Relaxed surfaces of Ba8Ti6O21 (P4/nmm)

Miller indices refer to the conventional cell with roughly a = 4.0 Å, c = 60.4 Å. A slab's termination, or an adsorbate's site, needn't be the most stable one. Unless it was free, the lattice is the bulk crystal's, which may come from another functional.

A (101) slab (48 Ba, 126 O and 36 Ti atoms), relaxed in r2SCAN+rVV10+U with the first 90 atoms held:
210
Lattice="3.9778 0 0 0 60.2411 0 0 0 29.0629" pbc="T T F"
O 2.983 38.269 12.133
O 0.994 8.712 12.17
Ti 0.994 10.703 12.302
O 2.983 10.704 12.302
O 0.994 40.256 12.264
Ti 2.983 40.252 12.264
O 0.994 12.694 12.434
O 2.983 42.251 12.396
O 0.994 44.241 12.528
Ti 2.983 44.241 12.528
Ti 0.994 14.687 12.566
O 2.983 14.687 12.566
O 0.994 16.677 12.697
O 2.983 46.233 12.66
Ti 0.994 18.676 12.83
O 2.983 18.672 12.829
O 0.994 48.224 12.792
Ti 2.983 48.225 12.792
O 2.983 50.216 12.924
O 0.994 20.659 12.961
Ti 0.994 22.698 13.096
O 2.983 22.668 13.094
O 0.994 52.21 13.056
Ti 2.983 52.213 13.056
O 0.994 24.646 13.225
O 2.983 54.196 13.187
O 0.994 56.215 13.321
Ti 2.983 56.228 13.321
Ba 0.994 27.691 13.426
O 2.983 58.165 13.45
Ba 2.983 0.683 13.632
O 0.994 30.268 13.597
O 0.994 31.734 13.694
O 0.994 2.582 13.758
Ba 2.983 4.613 13.892
Ba 0.994 34.265 13.861
O 0.994 6.587 14.023
O 2.983 36.128 13.985
Ba 0.994 38.158 14.119
Ba 2.983 8.583 14.155
O 2.983 40.125 14.249
O 0.994 10.572 14.287
Ba 2.983 12.563 14.418
Ba 0.994 42.123 14.381
O 2.983 44.109 14.513
O 0.994 14.556 14.55
Ba 0.994 46.102 14.645
Ba 2.983 16.542 14.682
O 0.994 18.541 14.814
O 2.983 48.093 14.776
Ba 2.983 20.508 14.944
Ba 0.994 50.082 14.908
O 2.983 52.078 15.04
O 0.994 22.537 15.078
Ba 2.983 24.4 15.202
Ba 0.994 54.052 15.171
O 2.983 56.084 15.305
O 2.983 26.931 15.369
Ba 0.994 57.982 15.431
O 2.983 28.397 15.466
O 0.994 0.5 15.613
Ba 2.983 30.974 15.637
Ti 0.994 2.437 15.741
O 2.983 2.45 15.742
O 2.983 34.019 15.838
O 0.994 4.469 15.876
Ti 0.994 6.452 16.007
O 2.983 6.455 16.007
O 0.994 35.997 15.969
Ti 2.983 35.968 15.967
O 0.994 8.449 16.139
O 2.983 38.006 16.102
O 0.994 39.993 16.234
Ti 2.983 39.989 16.233
Ti 0.994 10.44 16.271
O 2.983 10.441 16.271
O 0.994 12.432 16.403
O 2.983 41.988 16.366
Ti 0.994 14.425 16.535
O 2.983 14.425 16.535
O 0.994 43.978 16.497
Ti 2.983 43.978 16.497
O 2.983 45.971 16.629
O 0.994 16.414 16.666
Ti 0.994 18.413 16.799
O 2.983 18.409 16.798
O 0.994 47.961 16.761
Ti 2.983 47.963 16.761
O 0.994 20.396 16.93
O 2.983 49.953 16.893
O 2.983 34.922 7.828
O 0.994 36.781 8.033
Ti 2.983 36.658 8.08
O 2.983 38.767 8.099
O 0.994 40.681 8.303
Ti 2.983 40.547 8.387
O 2.983 42.686 8.387
Ti 2.983 44.488 8.645
O 0.994 44.62 8.551
O 2.983 46.643 8.655
O 0.994 48.58 8.808
Ti 2.983 48.47 8.907
O 2.983 50.59 8.914
O 0.994 52.527 9.06
Ti 2.983 52.464 9.17
O 2.983 54.506 9.188
O 0.994 56.478 9.347
Ba 0.994 34.505 9.488
Ti 2.983 56.462 9.46
O 2.983 58.411 9.585
Ba 2.983 0.838 9.679
O 0.994 2.806 9.767
Ba 0.994 28.349 9.869
Ba 2.983 4.861 9.977
O 0.994 30.6 10.012
O 2.983 36.481 9.994
O 0.994 6.87 10.08
O 0.994 32.036 10.135
Ba 0.994 38.466 10.097
Ba 2.983 8.858 10.268
O 2.983 40.457 10.265
Ba 0.994 42.428 10.333
O 0.994 10.843 10.387
Ba 2.983 12.804 10.542
O 2.983 44.416 10.523
Ba 0.994 46.402 10.582
O 0.994 14.828 10.652
Ba 2.983 16.76 10.804
O 2.983 48.387 10.784
Ba 0.994 50.377 10.846
O 0.994 18.817 10.907
O 2.983 52.355 11.042
Ba 2.983 20.679 11.067
O 0.994 22.816 11.13
Ba 0.994 54.33 11.116
O 2.983 27.06 11.214
Ba 2.983 24.468 11.26
O 2.983 56.309 11.327
Ba 0.994 58.231 11.387
O 0.994 0.735 11.536
O 2.983 28.497 11.587
Ti 0.994 2.678 11.664
O 2.983 2.706 11.711
Ba 2.983 31.514 11.684
O 0.994 4.726 11.822
O 2.983 34.286 11.866
Ti 2.983 36.186 11.923
Ti 0.994 6.711 11.969
O 2.983 6.717 11.989
O 0.994 36.239 11.979
O 2.983 22.426 17.084
Ti 0.994 22.479 17.14
O 0.994 51.948 17.074
Ti 2.983 51.954 17.094
O 0.994 24.379 17.197
O 2.983 53.939 17.241
Ba 0.994 27.151 17.379
O 0.994 55.959 17.352
Ti 2.983 55.987 17.399
O 0.994 30.168 17.476
O 2.983 57.93 17.527
Ba 2.983 0.434 17.676
O 0.994 2.356 17.736
O 0.994 31.605 17.849
Ba 0.994 34.197 17.803
Ba 2.983 4.335 17.947
O 2.983 35.849 17.933
O 0.994 6.31 18.021
Ba 0.994 37.986 17.996
Ba 2.983 8.288 18.217
O 2.983 39.848 18.156
O 0.994 10.278 18.279
Ba 0.994 41.905 18.259
O 2.983 43.837 18.411
Ba 2.983 12.263 18.481
O 0.994 14.249 18.54
Ba 0.994 45.861 18.521
Ba 2.983 16.237 18.73
O 2.983 47.823 18.676
O 0.994 18.209 18.798
Ba 0.994 49.807 18.795
O 2.983 26.629 18.928
Ba 2.983 20.199 18.966
O 2.983 51.795 18.983
O 0.994 22.184 19.069
O 2.983 28.065 19.051
Ba 0.994 53.804 19.086
Ba 2.983 30.316 19.194
O 2.983 55.859 19.296
Ba 0.994 57.827 19.384
O 0.994 0.254 19.478
Ti 0.994 2.204 19.603
Ba 2.983 24.16 19.575
O 2.983 2.187 19.716
O 0.994 4.159 19.875
Ti 0.994 6.202 19.893
O 2.983 6.138 20.003
O 0.994 8.075 20.149
Ti 0.994 10.195 20.156
O 2.983 10.085 20.254
O 0.994 12.022 20.408
Ti 0.994 14.177 20.418
O 2.983 14.045 20.512
O 0.994 15.979 20.676
Ti 0.994 18.119 20.676
O 2.983 17.984 20.76
O 0.994 19.899 20.964
O 2.983 21.884 21.03
Ti 0.994 22.007 20.983
O 0.994 23.743 21.235

A (110) slab (64 Ba, 168 O and 48 Ti atoms), relaxed in r2SCAN+rVV10+U with the first 116 atoms held:
280
Lattice="5.6254 0 0 0 60.1096 0 0 0 27.0509" pbc="T T F"
O 0 1.357 12.119
Ba 2.813 1.409 12.119
Ti 0 3.298 12.119
O 0 5.334 12.119
Ba 2.813 5.347 12.119
Ti 0 7.321 12.119
O 0 9.323 12.119
Ba 2.813 9.326 12.119
Ti 0 11.318 12.119
O 0 13.314 12.119
Ba 2.813 13.314 12.119
Ti 0 15.312 12.119
O 0 17.306 12.119
Ba 2.813 17.302 12.119
Ti 0 19.309 12.119
O 0 21.296 12.119
Ba 2.813 21.276 12.119
Ti 0 23.34 12.119
Ba 2.813 25.177 12.119
O 0 25.292 12.119
O 2.813 27.714 12.119
Ba 0 28.344 12.119
O 2.813 29.183 12.119
O 0 30.927 12.119
Ba 2.813 31.766 12.119
O 0 32.395 12.119
O 2.813 34.818 12.119
Ba 0 34.932 12.119
Ti 2.813 36.77 12.119
Ba 0 38.833 12.119
O 2.813 38.813 12.119
Ti 2.813 40.8 12.119
Ba 0 42.807 12.119
O 2.813 42.804 12.119
Ti 2.813 44.798 12.119
Ba 0 46.795 12.119
O 2.813 46.795 12.119
Ti 2.813 48.791 12.119
Ba 0 50.784 12.119
O 2.813 50.787 12.119
Ti 2.813 52.788 12.119
Ba 0 54.763 12.119
O 2.813 54.776 12.119
Ti 2.813 56.812 12.119
Ba 0 58.701 12.119
O 2.813 58.753 12.119
O 1.406 3.311 13.525
O 4.219 3.311 13.525
O 1.406 7.325 13.525
O 4.219 7.325 13.525
O 1.406 11.319 13.525
O 4.219 11.319 13.525
O 1.406 15.312 13.525
O 4.219 15.312 13.525
O 1.406 19.305 13.525
O 4.219 19.305 13.525
O 1.406 23.31 13.525
O 4.219 23.31 13.525
O 1.406 36.799 13.525
O 4.219 36.799 13.525
O 1.406 40.805 13.525
O 4.219 40.805 13.525
O 1.406 44.798 13.525
O 4.219 44.798 13.525
O 1.406 48.79 13.525
O 4.219 48.79 13.525
O 1.406 52.785 13.525
O 4.219 52.785 13.525
O 1.406 56.799 13.525
O 4.219 56.799 13.525
Ba 0 1.409 14.932
O 2.813 1.357 14.932
Ti 2.813 3.298 14.932
Ba 0 5.347 14.932
O 2.813 5.334 14.932
Ti 2.813 7.321 14.932
Ba 0 9.326 14.932
O 2.813 9.323 14.932
Ti 2.813 11.318 14.932
Ba 0 13.314 14.932
O 2.813 13.314 14.932
Ti 2.813 15.312 14.932
Ba 0 17.302 14.932
O 2.813 17.306 14.932
Ti 2.813 19.309 14.932
Ba 0 21.276 14.932
O 2.813 21.296 14.932
Ti 2.813 23.34 14.932
Ba 0 25.177 14.932
O 2.813 25.292 14.932
O 0 27.714 14.932
Ba 2.813 28.344 14.932
O 0 29.183 14.932
O 2.813 30.927 14.932
Ba 0 31.766 14.932
O 2.813 32.395 14.932
O 0 34.818 14.932
Ba 2.813 34.932 14.932
Ti 0 36.77 14.932
O 0 38.813 14.932
Ba 2.813 38.833 14.932
Ti 0 40.8 14.932
O 0 42.804 14.932
Ba 2.813 42.807 14.932
Ti 0 44.798 14.932
O 0 46.795 14.932
Ba 2.813 46.795 14.932
Ti 0 48.791 14.932
O 0 50.787 14.932
Ba 2.813 50.784 14.932
Ti 0 52.788 14.932
O 0 54.776 14.932
Ba 2.813 54.763 14.932
Ti 0 56.812 14.932
Ba 2.813 58.701 14.932
O 0 58.753 14.932
O 1.406 44.739 8.038
O 4.248 52.699 8.013
O 1.475 7.328 8.149
O 4.217 7.304 8.104
O 1.32 11.399 8.145
O 1.411 19.334 8.054
O 4.182 19.326 8.098
O 4.293 23.441 8.146
O 4.042 36.736 8.127
O 4.251 44.727 8.054
O 1.407 56.839 8.081
O 2.772 4.265 8.241
O 4.266 15.302 8.151
O 0.035 41.946 8.437
O 0.142 50.298 8.663
Ba 0.041 5.566 8.981
Ba 0.032 9.298 9.028
Ba 5.612 17.46 9.03
Ba 5.604 21.153 9.047
O 0.127 38.771 8.987
Ba 2.821 42.911 9.01
Ti 0.021 45.039 9.043
O 0.016 47.009 8.956
O 2.792 1.251 9.089
Ti 2.777 19.289 9.124
Ba 2.831 46.566 9.126
Ba 2.837 50.854 9.115
Ba 2.752 54.836 9.132
Ti 2.871 7.658 9.16
Ba 5.602 13.378 9.216
O 5.538 54.836 9.223
Ba 2.812 58.724 9.188
Ba 5.619 1.278 9.295
O 2.952 9.525 9.324
Ba 0.045 25.184 9.293
Ba 2.761 34.782 9.305
O 0.091 34.889 9.302
Ti 5.383 36.703 9.282
Ba 2.806 38.692 9.252
Ti 5.4 53.011 9.299
O 5.531 58.795 9.342
Ti 2.554 11.438 9.366
O 2.806 13.336 9.35
Ti 3.048 15.382 9.386
O 2.724 17.22 9.403
O 2.736 21.491 9.374
Ti 3.052 23.299 9.373
O 2.727 25.415 9.449
Ti 0.173 56.892 9.358
Ti 2.806 3.098 9.464
Ba 2.846 28.065 9.455
Ba 0.013 31.575 9.517
O 2.726 32.325 9.499
Ti 0.018 40.59 9.486
Ti 0.026 48.764 9.525
O 0.021 27.704 9.562
O 5.364 29.139 9.559
O 2.604 30.866 9.657
O 1.459 52.685 10.296
O 4.054 56.76 10.479
O 1.349 3.261 10.591
O 4.28 3.26 10.576
O 1.548 36.857 10.573
O 4.161 40.747 10.572
O 1.454 40.798 10.613
O 1.463 48.8 10.629
O 4.163 48.857 10.576
O 4.377 11.388 10.707
O 1.259 15.25 10.716
O 1.289 23.367 10.747
O 1.404 44.808 10.726
O 4.215 44.814 10.737
O 4.248 52.705 10.687
O 4.207 7.234 10.806
O 1.411 7.281 10.82
O 4.298 36.859 10.765
O 1.322 56.795 10.753
O 1.479 11.336 10.857
O 4.151 15.294 10.872
O 1.386 19.326 10.878
O 4.235 19.322 10.873
O 4.176 23.36 10.858
O 1.391 3.413 16.233
O 4.231 3.419 16.234
O 1.464 36.75 16.239
O 1.406 40.832 16.229
O 4.21 40.874 16.243
O 4.157 48.662 16.215
O 1.388 52.746 16.175
O 4.239 52.75 16.188
O 4.157 56.832 16.195
O 4.299 11.276 16.315
O 1.328 15.389 16.329
O 1.284 48.664 16.347
O 1.271 56.796 16.299
O 1.456 7.367 16.438
O 1.392 23.29 16.356
O 4.353 36.749 16.363
O 1.368 44.777 16.356
O 4.282 44.842 16.406
O 4.163 7.418 16.48
O 4.149 19.324 16.464
O 1.555 11.335 16.555
O 4.082 15.341 16.578
O 1.451 19.342 16.584
O 4.181 23.202 16.793
O 3.018 29.214 17.434
O 5.594 1.114 17.53
Ba 0.015 28.493 17.516
O 0.246 30.941 17.505
O 0.005 32.381 17.515
Ti 2.797 44.983 17.517
Ti 0.022 7.539 17.571
Ti 5.555 19.13 17.608
O 2.904 27.76 17.59
Ba 2.789 31.93 17.557
O 2.909 34.719 17.641
Ti 5.411 11.339 17.75
Ti 0.214 23.655 17.723
O 0.058 25.468 17.701
Ba 5.575 34.878 17.738
Ti 2.582 36.685 17.695
Ti 3.051 48.898 17.71
O 2.749 50.648 17.673
O 2.725 54.892 17.661
Ti 3.067 56.776 17.695
O 2.66 58.665 17.71
Ba 2.813 9.378 17.824
O 0.007 13.335 17.81
Ti 0.199 15.227 17.752
Ba 2.785 17.179 17.828
Ba 2.873 25.346 17.807
O 2.93 38.582 17.753
Ba 5.625 46.941 17.832
Ba 0.054 58.661 17.817
Ti 5.614 2.932 17.853
Ba 2.81 13.294 17.885
Ti 2.874 40.492 17.916
Ti 2.789 52.905 17.934
Ba 2.808 1.27 18.001
O 0.136 9.405 18.019
Ba 2.775 21.32 17.967
Ba 0.046 38.863 18.008
O 2.661 46.759 18.006
Ba 5.616 51.017 18.024
Ba 5.623 54.675 17.988
Ba 2.797 5 18.09
O 5.468 17.33 18.067
Ba 0.039 42.612 18.078
O 2.774 43.63 18.57
O 0.054 6.291 18.712
O 5.365 20.517 18.656
O 1.383 3.176 18.911
O 4.233 3.2 18.918
O 1.342 36.631 18.93
O 1.471 40.777 18.917
O 4.327 48.749 18.902
O 4.325 56.82 18.912
O 4.148 11.358 18.966
O 1.447 15.333 18.985
O 1.319 23.276 19.029
O 4.235 40.783 18.96
O 1.423 52.8 19.004
O 4.19 52.812 18.963

A (103) slab (48 Ba, 126 O and 36 Ti atoms), relaxed in r2SCAN+rVV10+U with the first 76 atoms held:
210
Lattice="3.9778 0 0 0 61.2827 0 0 0 27.6315" pbc="T T F"
O 2.983 32.021 11.817
O 2.983 42.198 11.81
O 2.983 52.372 11.802
O 0.994 1.94 11.928
O 0.994 12.114 11.92
O 0.994 22.29 11.913
Ti 2.983 33.936 12.197
O 0.994 33.965 12.203
Ba 0.994 44.157 12.198
O 0.994 54.356 12.196
Ti 2.983 54.369 12.198
Ti 0.994 3.889 12.315
O 2.983 3.893 12.316
Ba 2.983 14.067 12.308
Ba 0.994 25.284 12.507
O 2.983 35.94 12.595
O 2.983 46.113 12.587
O 2.983 56.273 12.576
O 0.994 5.853 12.705
O 0.994 16.031 12.698
O 0.994 27.817 13.01
O 0.994 37.893 12.983
Ti 2.983 37.889 12.982
Ba 0.994 48.069 12.975
Ti 0.994 7.81 13.093
O 2.983 7.811 13.094
Ba 2.983 17.964 13.082
Ba 2.983 58.985 13.115
O 0.994 29.258 13.296
O 2.983 39.854 13.372
O 2.983 50.031 13.365
O 0.994 9.768 13.482
O 0.994 19.959 13.478
O 0.994 60.851 13.485
Ba 0.994 51.972 13.75
Ba 2.983 21.791 13.841
Ba 0.994 31.746 13.79
O 0.994 41.81 13.76
Ti 2.983 41.81 13.76
Ba 2.983 1.565 13.881
Ti 0.994 11.726 13.871
O 2.983 11.727 13.871
O 2.983 43.769 14.149
O 2.983 53.969 14.146
O 2.983 33.578 14.154
O 0.994 3.505 14.267
O 0.994 13.683 14.259
O 2.983 24.279 14.335
Ba 0.994 35.573 14.55
O 0.994 45.726 14.538
Ti 2.983 45.727 14.538
Ba 0.994 55.835 14.517
Ti 0.994 15.648 14.65
O 2.983 15.643 14.649
O 2.983 25.72 14.621
Ba 2.983 5.468 14.656
O 2.983 37.506 14.934
O 2.983 47.684 14.927
O 0.994 7.424 15.045
O 0.994 17.597 15.036
Ba 2.983 28.253 15.124
O 0.994 58.547 15.055
Ba 0.994 39.47 15.324
O 0.994 49.644 15.316
Ti 2.983 49.648 15.316
Ba 2.983 9.38 15.433
Ti 0.994 19.601 15.434
O 2.983 19.572 15.429
Ti 0.994 60.451 15.433
O 2.983 60.464 15.436
O 2.983 31.246 15.719
O 2.983 41.423 15.711
O 2.983 51.597 15.703
O 0.994 1.165 15.83
O 0.994 11.339 15.822
O 0.994 21.516 15.815
O 2.983 53.672 7.82
O 2.983 33.103 7.947
O 0.994 13.118 8.056
O 2.983 4.462 8.158
Ba 2.983 14.764 8.347
O 0.994 34.95 8.34
Ti 2.983 34.791 8.386
Ba 0.994 45.035 8.436
Ti 2.983 55.334 8.449
O 0.994 55.439 8.377
Ti 0.994 4.872 8.474
O 2.983 36.922 8.64
O 0.994 6.574 8.714
O 2.983 46.868 8.676
O 0.994 16.841 8.819
O 2.983 57.314 8.971
O 2.983 8.527 9.146
Ba 0.994 26.404 9.078
O 0.994 38.806 9.096
Ba 0.994 48.948 9.119
Ba 2.983 18.634 9.228
Ti 2.983 38.621 9.155
Ba 2.983 59.712 9.16
Ti 0.994 8.706 9.313
O 2.983 40.759 9.422
Ba 0.994 52.866 9.382
O 0.994 10.477 9.518
O 0.994 28.61 9.49
O 2.983 50.704 9.479
O 0.994 0.383 9.602
O 0.994 20.747 9.589
Ba 0.994 32.531 9.599
Ti 0.994 12.503 9.691
O 0.994 42.703 9.727
O 0.994 30.01 9.816
O 2.983 12.564 9.926
Ba 2.983 2.186 10.006
Ba 2.983 22.354 10.005
Ti 2.983 42.458 9.984
O 2.983 44.494 10.014
O 0.994 4.258 10.181
O 2.983 24.965 10.167
O 0.994 14.498 10.322
O 2.983 34.45 10.263
O 2.983 54.755 10.271
Ti 2.983 46.602 10.545
Ti 0.994 16.333 10.646
Ba 0.994 36.352 10.597
O 0.994 46.469 10.586
O 2.983 16.441 10.703
Ba 0.994 56.686 10.653
Ba 2.983 6.311 10.76
O 2.983 26.32 10.782
O 2.983 38.334 11.013
O 2.983 48.394 10.971
O 0.994 8.183 11.083
O 0.994 18.419 11.103
O 0.994 59.348 11.075
Ba 2.983 29.301 11.289
Ti 2.983 50.586 11.309
Ba 0.994 40.197 11.376
O 0.994 50.372 11.378
Ba 2.983 10.325 11.495
Ti 0.994 20.278 11.506
O 2.983 20.313 11.502
Ti 0.994 61.178 11.466
O 2.983 61.241 11.515
O 0.994 33.224 16.13
Ti 2.983 33.259 16.125
Ba 0.994 43.212 16.137
O 0.994 53.578 16.116
Ti 2.983 53.641 16.165
Ti 0.994 2.951 16.323
O 2.983 3.165 16.254
Ba 2.983 13.339 16.256
Ba 0.994 24.236 16.343
O 2.983 35.118 16.528
O 2.983 45.354 16.548
O 0.994 15.203 16.619
O 2.983 55.472 16.556
O 0.994 5.143 16.66
O 0.994 27.217 16.85
O 0.994 37.096 16.928
Ba 0.994 47.226 16.872
O 2.983 7.068 17.046
Ba 2.983 17.184 17.034
Ti 2.983 37.204 16.986
Ba 2.983 58.133 16.979
Ti 0.994 6.935 17.086
O 2.983 39.039 17.31
O 0.994 19.087 17.368
O 0.994 60.065 17.36
O 0.994 28.572 17.465
O 2.983 49.279 17.451
O 0.994 9.043 17.617
Ti 0.994 11.079 17.648
Ba 0.994 31.183 17.626
Ba 0.994 51.35 17.626
O 0.994 40.973 17.706
O 2.983 23.527 17.815
O 2.983 10.834 17.904
Ti 2.983 41.034 17.94
Ba 2.983 21.006 18.032
O 2.983 32.79 18.042
O 2.983 53.154 18.029
O 2.983 24.926 18.141
O 2.983 43.06 18.113
Ba 2.983 0.671 18.249
O 0.994 2.833 18.153
O 0.994 12.778 18.21
Ti 2.983 44.831 18.319
Ba 0.994 34.902 18.403
Ba 2.983 4.588 18.512
O 2.983 14.731 18.535
Ti 0.994 14.916 18.476
O 0.994 45.01 18.485
Ba 0.994 55.107 18.471
Ba 2.983 27.133 18.553
O 0.994 57.505 18.66
O 2.983 36.696 18.812
O 2.983 46.963 18.918
O 0.994 6.669 18.955
O 0.994 16.615 18.991
Ba 2.983 8.502 19.196
Ti 0.994 18.746 19.245
Ti 2.983 48.664 19.157
Ti 0.994 59.485 19.182
O 2.983 18.587 19.292
Ba 0.994 38.773 19.284
O 2.983 59.381 19.254
O 0.994 49.075 19.473
O 2.983 40.419 19.575
O 0.994 20.434 19.684
O 0.994 61.147 19.812
